Relaxed structures from a DFT study of C on As's site in GaAlAs2 (P-4m2)

They can include metastable forms and reference structures, such as a clean host or a free molecule. Learned potentials proposed many of the starting structures, and made any amorphous part.

A periodic cell (Al12As23CGa12, charge -1), relaxed in r2SCAN:
48
Lattice="-4.0142 -8.0284 -5.6691 4.0142 -8.0284 5.6691 -8.0284 4.0142 5.6691" pbc="T T T"
Al -5.661 -6.017 -3.076
Al -2.342 -6.029 -3.084
Al -2.02 -10.069 -2.805
As -5.982 -7.967 -1.51
As -2.047 -7.979 -1.512
As -5.985 -4.076 -1.506
As -2.047 -4.074 -1.506
As -1.931 -12.072 -1.351
Ga -7.994 -8.002 -0.052
Ga -8.003 -4.021 -0.055
Ga -4.014 -8.051 -0.025
Ga -0.037 -8.054 -0.044
Ga -4.024 -4.01 -0.021
Ga -0.033 -3.994 -0.042
Ga 0.008 -15.726 0.253
Ga 0.01 -12.377 0.263
As 0.032 -10.098 1.406
As -3.996 -10.045 1.425
As -8.043 -6.02 1.412
As -4.037 -6.038 1.421
As -0.001 -6.025 1.401
As -8.127 -2.03 1.416
As -4.043 -2.006 1.422
As -0.005 -1.944 1.398
C 0.011 -14.056 1.456
Al -1.965 -10.041 2.835
Al -2.014 -6.025 2.823
Al 2.012 -6.01 2.844
Al -6.086 -2.012 2.814
Al -2.004 -2.001 2.831
Al -6 -10.034 2.855
Al 2.023 -10 2.883
Al -6.052 -6.064 2.862
As -2 -8.028 4.248
As -6.025 -4.023 4.234
As -2.003 -4.015 4.24
As -6.024 0.005 4.224
As -6.083 -12.008 4.314
As -6.088 -8.063 4.319
As 2.076 -7.981 4.32
Ga -4.023 -8.043 5.668
Ga 0.012 -7.993 5.684
Ga -4.011 -4.015 5.679
Ga 0.02 -4.037 5.666
As -3.988 -6.025 7.111
As 0.103 -6.004 7.145
As -3.993 -1.981 7.075
Al -1.965 -5.977 8.533

A periodic cell (Al12As23CGa12, charge +1), relaxed in r2SCAN:
48
Lattice="-4.0142 -8.0284 -5.6691 4.0142 -8.0284 5.6691 -8.0284 4.0142 5.6691" pbc="T T T"
As -4.047 -9.196 -3.91
C -4.034 -6.982 -3.873
Al -5.709 -6.313 -2.977
Al -2.322 -6.344 -3.043
Al -1.995 -9.882 -2.769
As -5.935 -4.17 -1.561
As -2.141 -4.146 -1.638
As -2.06 -12.003 -1.469
As -6.118 -8.023 -1.278
As -1.959 -7.991 -1.279
Ga -7.958 -4.038 -0.106
Ga -4.036 -8.039 0.034
Ga -4.024 -4.033 -0.035
Ga -4.013 -12.06 0.051
Ga -8.099 -8.009 0.102
As -3.982 -10.04 1.429
As -8.072 -5.97 1.427
As -4.024 -6.013 1.424
As -8.14 -2.077 1.388
As -4.027 -2.024 1.399
As 0.044 -9.977 1.471
As -0.009 -5.954 1.467
Al -6.002 -10.037 2.788
Al -6.04 -5.98 2.803
Al -6.078 -2.027 2.772
Al -1.998 -10.093 2.857
Al -2.05 -6.03 2.855
Al -2.075 -1.916 2.925
As -6.005 -12.006 4.204
As -2.011 -8.062 4.243
As -5.977 -8.023 4.208
As 1.992 -8.007 4.228
As -6.019 -3.993 4.24
As -1.967 -4.004 4.231
As -6.011 0.011 4.208
Ga -8.121 -0.388 5.283
Ga -8.027 -7.599 5.373
Ga -8.023 -11.652 5.548
Ga -3.991 -3.998 5.63
Ga -4 -8.065 5.695
Ga -0.012 -8.023 5.679
Ga -7.977 -3.948 5.705
As -3.947 -6.017 7.046
As 0.133 -6.05 7.117
As -4.019 -2.023 7.096
Al -5.92 -6.021 8.492
Al -1.947 -5.991 8.469
Al -5.998 -1.997 8.493

A periodic cell (Al12As23CGa12, atomic moments summing to 0.5 μB), relaxed in r2SCAN:
48
Lattice="-4.0142 -8.0284 -5.6691 4.0142 -8.0284 5.6691 -8.0284 4.0142 5.6691" pbc="T T T"
As -4.043 -9.228 -3.896
C -4.04 -7.046 -3.856
Al -2.338 -6.316 -3.076
Al -5.706 -6.307 -2.993
Al -1.985 -9.896 -2.729
As -5.937 -4.158 -1.578
As -2.147 -4.127 -1.65
As -1.99 -11.992 -1.433
As -6.122 -8.018 -1.282
As -1.956 -7.955 -1.293
Ga -7.961 -4.037 -0.114
Ga -3.973 -12.06 0.009
Ga -4.028 -8.035 0.029
Ga -4.029 -4.032 -0.041
Ga -8.099 -8.003 0.103
As -3.969 -10.044 1.415
As 0.047 -9.98 1.42
As -8.077 -5.962 1.43
As -4.039 -6.006 1.428
As -8.147 -2.056 1.364
As -4.034 -2.015 1.394
As -0.009 -5.933 1.453
Al -1.959 -10.073 2.826
Al -5.978 -10.002 2.789
Al -6.056 -5.99 2.826
Al -2.049 -6.013 2.842
Al -6.092 -2.014 2.762
Al -2.076 -1.921 2.927
As -6.008 -11.993 4.193
As -6.009 -8.011 4.207
As -2.001 -8.049 4.225
As 2 -7.981 4.221
As -6.023 -3.976 4.23
As -1.97 -4.003 4.237
As -6.013 0.026 4.197
Ga -8.128 -0.353 5.28
Ga -8.022 -11.621 5.552
Ga -4.018 -8.053 5.638
Ga -3.999 -3.992 5.634
Ga -7.994 -8.035 5.697
Ga -0.007 -8.016 5.667
Ga -7.98 -3.95 5.705
As -3.968 -6.018 7.042
As 0.132 -6.043 7.106
As -4.018 -2.018 7.102
Al -5.964 -5.991 8.474
Al -1.955 -5.977 8.45
Al -6.011 -1.946 8.506

A periodic cell (Al24As47CGa24, charge -1), relaxed in r2SCAN:
96
Lattice="8.0284 0 -11.3381 4.0142 12.0426 -5.6691 8.0284 4.0142 11.3381" pbc="T T T"
Al 10.053 10.044 -14.158
Al 10.026 5.982 -14.132
As 10.037 8.022 -12.751
As 10.076 12.103 -12.828
As 14.019 12.111 -12.825
Ga 12.046 12.034 -11.365
Ga 8.029 7.975 -11.316
Ga 12.047 8.018 -11.328
Ga 8.035 0.342 -11.087
Ga 8.036 3.672 -11.09
C 8.033 2.009 -9.88
As 8.03 5.928 -9.921
As 12.049 6.006 -9.913
As 8.025 10.037 -9.92
As 12.042 10.037 -9.918
As 16.073 14.065 -9.896
Al 6.374 2.009 -8.738
Al 9.692 2.009 -8.741
Al 6.044 6.021 -8.489
Al 10.025 6.01 -8.499
Al 10.033 10.036 -8.505
Al 14.052 10.038 -8.506
Al 6.012 10.078 -8.469
As 6.067 3.96 -7.161
As 10.004 3.955 -7.166
As 6.023 8.043 -7.083
As 10.037 8.027 -7.09
As 14.061 8.028 -7.09
As 10.04 12.04 -7.081
As 14.055 12.043 -7.085
As 5.964 12.08 -7.021
Ga 4.056 0.013 -5.706
Ga 4.059 4.005 -5.711
Ga 8.037 4.017 -5.699
Ga 12.007 3.986 -5.714
Ga 8.031 8.037 -5.659
Ga 12.046 8.022 -5.666
Ga 12.051 12.031 -5.652
Ga 16.063 12.049 -5.652
Ga 8.015 12.068 -5.671
Ga 4.017 8.083 -5.644
As 4.025 2.008 -4.253
As 8.035 2.005 -4.258
As 8.026 6.014 -4.252
As 12.034 5.997 -4.268
As 4.007 6.019 -4.25
As 8.023 10.047 -4.242
As 12.068 10.017 -4.217
As 16.064 10.029 -4.236
As 4.014 10.131 -4.25
As 12.009 14.046 -4.235
As 16.059 14.06 -4.237
Al 2.024 2.004 -2.814
Al 6.036 2.005 -2.835
Al 10.036 2.013 -2.834
Al 6.017 6.022 -2.838
Al 10.034 6.02 -2.84
Al 14.034 6.014 -2.82
Al 10.034 10.03 -2.834
Al 14.081 9.992 -2.781
Al 6.006 10.053 -2.822
Al 14.04 14.046 -2.834
As 1.949 3.975 -1.356
As 6.022 4.015 -1.42
As 10.043 4.018 -1.415
As 6.024 8.031 -1.42
As 10.049 8.025 -1.417
As 14.116 7.98 -1.351
As 10.03 12.045 -1.425
As 14.05 12.036 -1.413
As 14.119 4.055 -1.348
Ga 4 3.988 -0.006
Ga 8.031 4.013 0.004
Ga 12.066 4.037 0.001
Ga 8.036 8.03 0
Ga 12.068 8.005 0.004
Ga 12.037 12.045 0.011
Ga 7.998 12.085 -0.034
As 3.906 2.009 1.445
As 8.073 6.023 1.43
As 12.16 6.021 1.449
As 12.055 10.033 1.424
As 8.02 10.062 1.399
As 12.046 14.063 1.43
Al 5.953 2.007 2.825
Al 6.04 6.022 2.825
Al 10.112 6.027 2.827
Al 10.037 10.055 2.82
Al 10.061 14.094 2.879
As 6.018 4.014 4.238
As 10.045 4.019 4.243
As 10.048 8.04 4.236
As 10.041 12.055 4.255
Ga 8.03 4.024 5.666
Ga 8.044 8.019 5.676
As 8.032 6.018 7.106

A periodic cell (Al12As23CGa12, charge -1), relaxed in HSE06:
48
Lattice="-4.0142 -8.0284 -5.6691 4.0142 -8.0284 5.6691 -8.0284 4.0142 5.6691" pbc="T T T"
Al -5.664 -6.018 -3.075
Al -2.345 -6.031 -3.082
Al -2.01 -10.069 -2.811
As -5.984 -7.971 -1.507
As -2.046 -7.989 -1.506
As -5.982 -4.075 -1.5
As -2.052 -4.066 -1.505
As -1.941 -12.072 -1.354
Ga -8.005 -4.019 -0.055
Ga -0.036 -8.056 -0.037
Ga -7.996 -8.008 -0.048
Ga -4.016 -8.045 -0.026
Ga -4.023 -4.013 -0.015
Ga -0.035 -3.989 -0.044
Ga 0.013 -15.728 0.256
Ga 0.011 -12.373 0.259
As 0.026 -10.097 1.417
As -3.993 -10.039 1.419
As -8.032 -6.021 1.406
As -4.039 -6.04 1.426
As 0 -6.02 1.398
As -8.124 -2.031 1.416
As -4.037 -2.004 1.417
As -0.005 -1.95 1.409
C 0.008 -14.053 1.45
Al -5.998 -10.033 2.85
Al -1.971 -10.041 2.841
Al -2.013 -6.023 2.82
Al 2.01 -6.011 2.845
Al -6.08 -2.012 2.811
Al -2.006 -2.003 2.835
Al 2.028 -9.998 2.878
Al -6.052 -6.062 2.866
As -2.005 -8.023 4.246
As -6.03 -4.019 4.234
As -2.003 -4.019 4.243
As -6.024 0 4.226
As -6.076 -12.006 4.306
As -6.077 -8.067 4.317
As 2.074 -7.981 4.321
Ga -4.02 -8.045 5.673
Ga 0.008 -7.993 5.679
Ga -4.015 -4.01 5.673
Ga 0.018 -4.037 5.671
As -3.984 -6.018 7.102
As 0.097 -6.008 7.139
As -3.995 -1.987 7.077
Al -1.969 -5.983 8.534

A periodic cell (Al12As23CGa12, net moment 1 μB), relaxed in HSE06:
48
Lattice="-4.0142 -8.0284 -5.6691 4.0142 -8.0284 5.6691 -8.0284 4.0142 5.6691" pbc="T T T"
Al -5.67 -6.016 -3.077
Al -2.35 -6.03 -3.086
Al -2.02 -10.072 -2.816
As -5.993 -7.968 -1.498
As -2.05 -7.986 -1.494
As -5.99 -4.079 -1.487
As -2.054 -4.069 -1.496
As -1.947 -12.072 -1.341
Ga -8.003 -8.007 -0.054
Ga -8.013 -4.016 -0.059
Ga -0.04 -8.055 -0.037
Ga -4.021 -8.044 -0.033
Ga -4.025 -4.015 -0.021
Ga -0.04 -3.991 -0.044
Ga 0.005 -15.723 0.254
Ga 0.004 -12.376 0.258
As 0.018 -10.093 1.423
As -4.003 -10.038 1.431
As -8.04 -6.02 1.416
As -4.045 -6.04 1.439
As -0.006 -6.019 1.407
As -8.133 -2.033 1.429
As -4.048 -2.004 1.425
As -0.012 -1.953 1.413
C 0.002 -14.052 1.456
Al -1.977 -10.042 2.838
Al -2.015 -6.024 2.819
Al 2.003 -6.01 2.841
Al -6.089 -2.01 2.812
Al -2.014 -2.002 2.826
Al -6.007 -10.032 2.851
Al 2.02 -9.995 2.874
Al -6.058 -6.066 2.868
As -6.037 -4.019 4.244
As -6.032 0.003 4.236
As -6.085 -12.005 4.319
As -6.084 -8.068 4.332
As -2.01 -8.024 4.258
As 2.068 -7.98 4.332
As -2.008 -4.016 4.252
Ga -4.025 -8.046 5.67
Ga 0.004 -7.988 5.674
Ga -4.021 -4.01 5.667
Ga 0.012 -4.038 5.666
As -3.991 -6.016 7.112
As -4.003 -1.985 7.087
As 0.093 -6.007 7.154
Al -1.975 -5.978 8.534

A periodic cell (Al12As23CGa12, charge +1), relaxed in HSE06:
48
Lattice="-4.0142 -8.0284 -5.6691 4.0142 -8.0284 5.6691 -8.0284 4.0142 5.6691" pbc="T T T"
As -4.046 -9.19 -3.905
C -4.03 -6.978 -3.89
Al -5.703 -6.315 -2.983
Al -2.321 -6.347 -3.05
Al -1.998 -9.872 -2.753
As -5.939 -4.182 -1.567
As -2.154 -4.163 -1.635
As -2.068 -12.005 -1.471
As -6.128 -8.012 -1.278
As -1.95 -7.973 -1.268
Ga -7.949 -4.042 -0.1
Ga -4.04 -8.051 0.026
Ga -4.036 -4.023 -0.033
Ga -4.017 -12.063 0.056
Ga -8.108 -8 0.104
As -3.981 -10.043 1.436
As -8.079 -5.965 1.443
As -4.026 -6.018 1.406
As -8.144 -2.077 1.385
As -4.026 -2.018 1.408
As 0.05 -9.976 1.483
As -0.018 -5.952 1.473
Al -6.006 -10.046 2.788
Al -6.034 -5.982 2.8
Al -6.082 -2.026 2.767
Al -1.997 -10.1 2.864
Al -2.063 -6.032 2.855
Al -2.075 -1.908 2.932
As -5.994 -12.009 4.214
As -2.003 -8.065 4.239
As -5.97 -8.027 4.202
As 1.979 -8.005 4.227
As -6.008 -3.993 4.235
As -1.957 -4.004 4.22
As -6.009 0.014 4.196
Ga -8.121 -0.403 5.266
Ga -8.026 -7.577 5.358
Ga -8.025 -11.656 5.541
Ga -3.98 -4.006 5.627
Ga -3.995 -8.065 5.694
Ga -0.014 -8.017 5.688
Ga -7.962 -3.948 5.713
As -3.955 -6.02 7.05
As 0.138 -6.045 7.129
As -4.017 -2.025 7.085
Al -5.917 -6.031 8.507
Al -1.95 -5.985 8.465
Al -5.996 -1.998 8.488

A periodic cell (Al12As23CGa12, net moment 1 μB), relaxed in HSE06:
48
Lattice="-4.0142 -8.0284 -5.6691 4.0142 -8.0284 5.6691 -8.0284 4.0142 5.6691" pbc="T T T"
As -4.04 -9.22 -3.893
C -4.039 -7.043 -3.874
Al -2.34 -6.317 -3.087
Al -5.702 -6.303 -3.006
Al -1.996 -9.893 -2.716
As -2.156 -4.142 -1.653
As -5.938 -4.169 -1.581
As -1.98 -11.992 -1.431
As -6.125 -8.002 -1.288
As -1.951 -7.94 -1.294
Ga -7.953 -4.038 -0.108
Ga -3.972 -12.057 0.002
Ga 0.03 -12.055 0.043
Ga -4.029 -8.047 0.021
Ga -4.034 -4.021 -0.042
Ga -8.102 -7.995 0.106
As -3.967 -10.051 1.423
As 0.055 -9.98 1.421
As -8.089 -5.956 1.444
As -4.035 -6.008 1.406
As -8.148 -2.058 1.364
As -4.027 -2.008 1.401
As -0.011 -5.929 1.459
Al -1.952 -10.081 2.83
Al -5.98 -10.001 2.798
Al -6.048 -5.989 2.815
Al -2.056 -6.023 2.84
Al -6.089 -2.018 2.758
Al -2.07 -1.913 2.934
As -6.001 -11.992 4.204
As -1.996 -8.057 4.23
As -6.026 -8.001 4.208
As 1.988 -7.986 4.218
As -6.019 -3.981 4.231
As -1.969 -4.007 4.226
As -6.011 0.023 4.19
Ga -8.13 -0.371 5.267
Ga -8.03 -11.629 5.545
Ga -4.027 -8.057 5.634
Ga -3.993 -3.993 5.636
Ga -0.006 -8.002 5.679
Ga -7.976 -3.947 5.713
As -3.969 -6.024 7.038
As 0.13 -6.024 7.118
As -4.016 -2.014 7.102
Al -5.958 -6.003 8.479
Al -1.962 -5.973 8.454
Al -6.007 -1.947 8.509

A periodic cell (Al12As23CGa12, charge -1), relaxed in DD-RSH-CAM:
48
Lattice="-4.0142 -8.0284 -5.6691 4.0142 -8.0284 5.6691 -8.0284 4.0142 5.6691" pbc="T T T"
Al -5.661 -6.018 -3.073
Al -2.346 -6.03 -3.084
Al -2.015 -10.07 -2.806
As -5.981 -7.972 -1.512
As -2.05 -7.984 -1.513
As -5.985 -4.073 -1.509
As -2.048 -4.072 -1.51
As -1.935 -12.074 -1.357
Ga -7.997 -8.003 -0.052
Ga -8.004 -4.023 -0.052
Ga -4.015 -8.051 -0.023
Ga -0.037 -8.051 -0.042
Ga -4.024 -4.009 -0.018
Ga -0.034 -3.995 -0.042
Ga 0.012 -15.726 0.257
Ga 0.012 -12.374 0.262
As 0.031 -10.092 1.412
As -3.996 -10.043 1.432
As -8.038 -6.023 1.417
As -4.037 -6.038 1.425
As -0.003 -6.023 1.409
As -8.126 -2.029 1.418
As -4.042 -2.007 1.428
As -0.002 -1.949 1.406
C 0.008 -14.052 1.458
Al -1.965 -10.04 2.836
Al -2.017 -6.024 2.823
Al -6.086 -2.013 2.813
Al -2.002 -2.002 2.83
Al -6.001 -10.035 2.856
Al 2.024 -9.999 2.883
Al -6.049 -6.061 2.863
As -2.002 -8.026 4.242
As -6.026 -4.021 4.231
As -2.006 -4.016 4.235
As -6.027 0.003 4.218
As -6.077 -12.012 4.305
As -6.083 -8.062 4.311
As 2.074 -7.979 4.315
Ga -4.022 -8.042 5.669
Ga 0.01 -7.996 5.682
Ga -4.013 -4.014 5.677
Ga 0.017 -4.034 5.667
As -3.987 -6.022 7.114
As 0.104 -6.005 7.14
As -3.992 -1.982 7.077
Al -1.964 -5.981 8.531
Al -6.014 -1.996 8.511

A periodic cell (Al12As23CGa12, net moment 1 μB), relaxed in DD-RSH-CAM:
48
Lattice="-4.0142 -8.0284 -5.6691 4.0142 -8.0284 5.6691 -8.0284 4.0142 5.6691" pbc="T T T"
Al -5.669 -6.017 -3.076
Al -2.354 -6.03 -3.086
Al -2.025 -10.07 -2.814
As -5.994 -7.962 -1.507
As -2.048 -7.98 -1.504
As -5.99 -4.082 -1.5
As -2.055 -4.075 -1.504
As -1.94 -12.069 -1.347
Ga -8.002 -8.002 -0.052
Ga -8.011 -4.014 -0.06
Ga -0.04 -8.057 -0.039
Ga -4.021 -8.047 -0.033
Ga -4.028 -4.015 -0.02
Ga -0.038 -3.99 -0.048
Ga 0.007 -15.725 0.257
Ga 0.004 -12.376 0.258
As 0.024 -10.098 1.424
As -3.999 -10.041 1.438
As -8.046 -6.015 1.424
As -4.047 -6.043 1.444
As -0.005 -6.019 1.409
As -8.14 -2.033 1.44
As -4.045 -2.001 1.431
As -0.015 -1.95 1.414
C 0.001 -14.05 1.462
Al -6.006 -10.032 2.849
Al -1.972 -10.041 2.837
Al -2.016 -6.024 2.817
Al 2.003 -6.01 2.841
Al -6.089 -2.012 2.808
Al -2.013 -2.002 2.83
Al 2.021 -9.996 2.878
Al -6.061 -6.067 2.867
As -6.036 -4.019 4.236
As -2.011 -4.018 4.247
As -6.028 0.001 4.225
As -6.089 -12.003 4.316
As -6.091 -8.069 4.326
As -2.012 -8.024 4.252
As 2.075 -7.981 4.328
Ga -4.029 -8.047 5.671
Ga 0.005 -7.984 5.676
Ga -4.023 -4.012 5.672
Ga 0.013 -4.042 5.665
As -3.99 -6.02 7.122
As -4.004 -1.982 7.092
As 0.095 -6.005 7.167
Al -1.972 -5.975 8.537

A periodic cell (Al12As23CGa12, charge +1), relaxed in DD-RSH-CAM:
48
Lattice="-4.0142 -8.0284 -5.6691 4.0142 -8.0284 5.6691 -8.0284 4.0142 5.6691" pbc="T T T"
As -4.047 -9.188 -3.911
C -4.03 -6.969 -3.896
Al -2.324 -6.347 -3.056
Al -5.699 -6.316 -2.987
Al -2.006 -9.875 -2.751
As -5.938 -4.185 -1.58
As -2.152 -4.169 -1.643
As -2.069 -12.01 -1.475
As -6.129 -8.013 -1.284
As -1.948 -7.969 -1.274
Ga -7.942 -4.046 -0.1
Ga -4.039 -8.054 0.025
Ga -4.036 -4.019 -0.037
Ga -4.017 -12.061 0.056
Ga -8.113 -7.996 0.104
As -3.983 -10.045 1.446
As -4.024 -6.016 1.404
As -8.147 -2.076 1.386
As -4.032 -2.022 1.419
As 0.054 -9.979 1.486
As -8.083 -5.965 1.455
As -0.022 -5.94 1.486
Al -6.008 -10.047 2.792
Al -6.031 -5.983 2.799
Al -6.089 -2.025 2.771
Al -1.992 -10.101 2.862
Al -2.067 -6.034 2.858
Al -2.072 -1.91 2.926
As -5.989 -12.012 4.212
As -2.001 -8.069 4.235
As -5.974 -8.029 4.199
As 1.974 -8.003 4.222
As -6.006 -3.996 4.231
As -1.956 -4.002 4.212
As -6.013 0.02 4.189
Ga -8.123 -0.377 5.282
Ga -8.028 -7.607 5.378
Ga -8.026 -11.647 5.535
Ga -3.977 -4.01 5.627
Ga -3.996 -8.063 5.693
Ga -0.015 -8.021 5.692
Ga -7.96 -3.94 5.719
As -3.954 -6.023 7.061
As 0.146 -6.043 7.132
As -4.014 -2.025 7.085
Al -5.917 -6.032 8.512
Al -1.943 -5.983 8.463
Al -5.993 -1.998 8.485

A periodic cell (Al12As23CGa12, net moment 1 μB), relaxed in DD-RSH-CAM:
48
Lattice="-4.0142 -8.0284 -5.6691 4.0142 -8.0284 5.6691 -8.0284 4.0142 5.6691" pbc="T T T"
As -4.039 -9.221 -3.897
C -4.039 -7.037 -3.879
Al -2.344 -6.314 -3.096
Al -5.698 -6.302 -3.012
Al -2.002 -9.897 -2.712
As -2.153 -4.148 -1.66
As -5.938 -4.172 -1.593
As -1.971 -11.996 -1.431
As -6.126 -8.002 -1.295
As -1.951 -7.934 -1.302
Ga -7.947 -4.042 -0.107
Ga -3.971 -12.054 0.001
Ga -4.029 -8.05 0.02
Ga -4.033 -4.017 -0.045
Ga 0.03 -12.077 0.059
Ga -8.106 -7.99 0.105
As -3.969 -10.052 1.433
As 0.059 -9.986 1.418
As -4.035 -6.006 1.406
As -8.15 -2.056 1.365
As -4.032 -2.012 1.413
As -8.094 -5.956 1.457
As -0.013 -5.921 1.471
Al -1.948 -10.083 2.827
Al -5.983 -10.003 2.803
Al -6.047 -5.991 2.813
Al -2.06 -6.025 2.842
Al -6.096 -2.018 2.761
Al -2.066 -1.916 2.929
As -5.996 -11.996 4.203
As -1.994 -8.062 4.225
As -6.035 -8.001 4.207
As 1.982 -7.985 4.212
As -6.015 -3.984 4.227
As -1.968 -4.006 4.219
As -6.015 0.029 4.184
Ga -8.132 -0.345 5.284
Ga -8.03 -11.625 5.54
Ga -4.029 -8.055 5.632
Ga -3.99 -3.998 5.636
Ga -0.007 -8.006 5.683
Ga -7.975 -3.941 5.715
As -3.97 -6.028 7.048
As 0.136 -6.021 7.12
As -4.013 -2.013 7.102
Al -5.96 -6.006 8.483
Al -1.956 -5.971 8.451
Al -6.004 -1.947 8.507
